Relaxed surfaces of ThPt2Zn4 (I4/mmm)

Miller indices refer to the conventional cell with roughly a = 6.8 Å, c = 5.3 Å. A slab's termination, or an adsorbate's site, needn't be the most stable one. Unless it was free, the lattice is the bulk crystal's, which may come from another functional.

A (101) slab (16 Pt, 8 Th and 32 Zn atoms), relaxed in r2SCAN with the first 26 atoms held:
56
Lattice="5.366 0 0 2.6188 10.3745 0 0 0 32.3366" pbc="T T F"
Pt 5.302 0.049 13.034
Pt 3.928 5.237 13.034
Zn 5.116 2.776 13.296
Zn 1.245 4.718 13.296
Zn 3.743 7.963 13.296
Zn 5.238 9.906 13.296
Zn 1.245 1.625 14.861
Zn 2.74 3.568 14.861
Zn 5.238 6.812 14.861
Zn 6.733 8.755 14.861
Pt 3.928 1.107 15.124
Pt 2.555 6.294 15.124
Th 5.238 4.229 16.168
Th 3.864 9.416 16.168
Pt 2.555 2.164 17.213
Pt 6.547 7.351 17.213
Zn 5.238 1.645 17.475
Zn 2.369 4.89 17.475
Zn 3.864 6.833 17.475
Zn 6.361 10.077 17.475
Zn 1.367 0.495 19.04
Zn 3.864 3.739 19.04
Zn 5.359 5.682 19.04
Zn 2.49 8.927 19.04
Pt 1.181 3.221 19.303
Pt 5.173 8.408 19.303
Th 1.688 0.034 8.158
Zn 4.202 2.014 8.766
Zn 2.752 7.474 8.828
Pt 7.02 9.772 8.792
Zn 3.599 4.487 8.903
Zn 5.432 7.639 8.934
Pt 1.667 2.769 9.062
Zn 6.575 5.381 9.271
Zn 5.628 1.116 10.706
Zn 3.966 6.226 10.662
Pt 3.95 8.935 10.858
Pt 5.299 3.939 10.969
Zn 6.14 10.231 11.029
Th 2.662 2.729 11.667
Th 6.609 7.319 11.849
Th 2.492 6.326 20.487
Th 3.821 0.542 20.67
Zn 2.962 3.414 21.307
Pt 3.803 9.706 21.368
Pt 5.151 4.71 21.478
Zn 0.854 2.154 21.631
Zn 5.136 7.419 21.674
Zn 2.526 8.264 23.066
Pt 4.816 0.501 23.275
Zn 3.67 6.006 23.403
Zn 5.502 9.158 23.434
Pt 2.082 3.873 23.545
Zn 6.35 6.171 23.509
Zn 2.281 1.257 23.57
Th 4.795 3.236 24.178

A (101) slab (8 Pt, 4 Th and 16 Zn atoms), relaxed in r2SCAN with the first 10 atoms held:
28
Lattice="5.366 0 0 1.3736 5.1873 0 0 0 30.7716" pbc="T T F"
Pt 1.309 1.008 12.251
Th 3.992 3.073 13.296
Pt 6.675 5.138 14.341
Zn 2.619 0.469 14.603
Zn 1.124 2.412 14.603
Zn 4.114 1.62 16.168
Zn 2.619 3.562 16.168
Pt 5.302 4.081 16.431
Th 1.245 0.958 17.475
Pt 3.928 3.023 18.52
Zn 2.203 0.144 7.065
Zn 0.703 2.092 7.065
Pt 4.294 3.305 8.261
Th 6.408 4.932 8.864
Pt 2.82 2.17 10.283
Zn 5.442 2.357 10.412
Zn 3.672 4.657 10.412
Zn 3.997 0.45 11.93
Zn 1.458 3.748 11.93
Zn 3.779 0.283 18.842
Zn 1.241 3.581 18.842
Zn 5.161 1.674 20.359
Zn 2.939 4.561 20.359
Pt 2.418 1.861 20.489
Th 5.57 4.287 21.907
Pt 0.944 0.726 22.511
Zn 4.534 1.939 23.707
Zn 3.035 3.887 23.707

A (312) slab (14 Pt, 7 Th and 28 Zn atoms), relaxed in r2SCAN with the first 17 atoms held:
49
Lattice="5.366 0 0 -0.1284 13.1696 0 0 0 26.7294" pbc="T T F"
Zn 1.245 6.215 11.515
Zn 1.367 10.54 11.719
Zn 5.116 4.373 12.132
Zn 5.238 8.698 12.335
Pt 5.302 1.705 12.748
Pt 2.555 8.289 12.748
Th 3.864 11.582 12.748
Zn 2.619 1.296 13.161
Zn 2.74 5.621 13.365
Zn 0.995 12.624 13.778
Zn 1.245 3.779 13.981
Pt 3.928 3.37 14.394
Th 5.238 6.663 14.394
Pt 1.181 9.955 14.394
Zn 3.864 9.547 14.808
Zn 4.114 0.702 15.011
Zn 2.369 7.705 15.424
Zn 3.813 4.249 7.613
Zn 1.552 5.523 7.758
Zn 3.997 1.844 8.107
Th 1.336 0.175 8.246
Pt 1.623 2.952 8.187
Pt 3.828 9.108 8.23
Zn 3.756 6.621 8.468
Th 0.972 8.325 9.195
Pt 2.348 11.124 9.443
Pt -0.028 4.776 9.58
Zn 5.02 11.12 9.713
Zn 3.9 0.204 10.134
Zn 0.017 2.189 10.235
Zn 3.6 9.14 10.668
Th 2.62 3.499 10.809
Pt 1.388 0.007 11.117
Pt 3.945 6.514 11.201
Zn 2.35 11.805 15.755
Pt 2.323 5.109 15.885
Pt 4.94 11.67 15.917
Th 1.985 2.254 16.455
Zn 4.88 4.371 16.6
Th 0.481 9.397 17.18
Pt 0.809 6.74 17.434
Zn 3.579 6.876 17.424
Pt 4.793 1.902 17.632
Zn 3.443 12.87 17.721
Zn 0.775 12.897 17.833
Zn 3.424 3.529 19.011
Zn 0.818 3.489 19.082
Zn 2.2 5.676 19.294
Zn 4.831 5.678 19.314
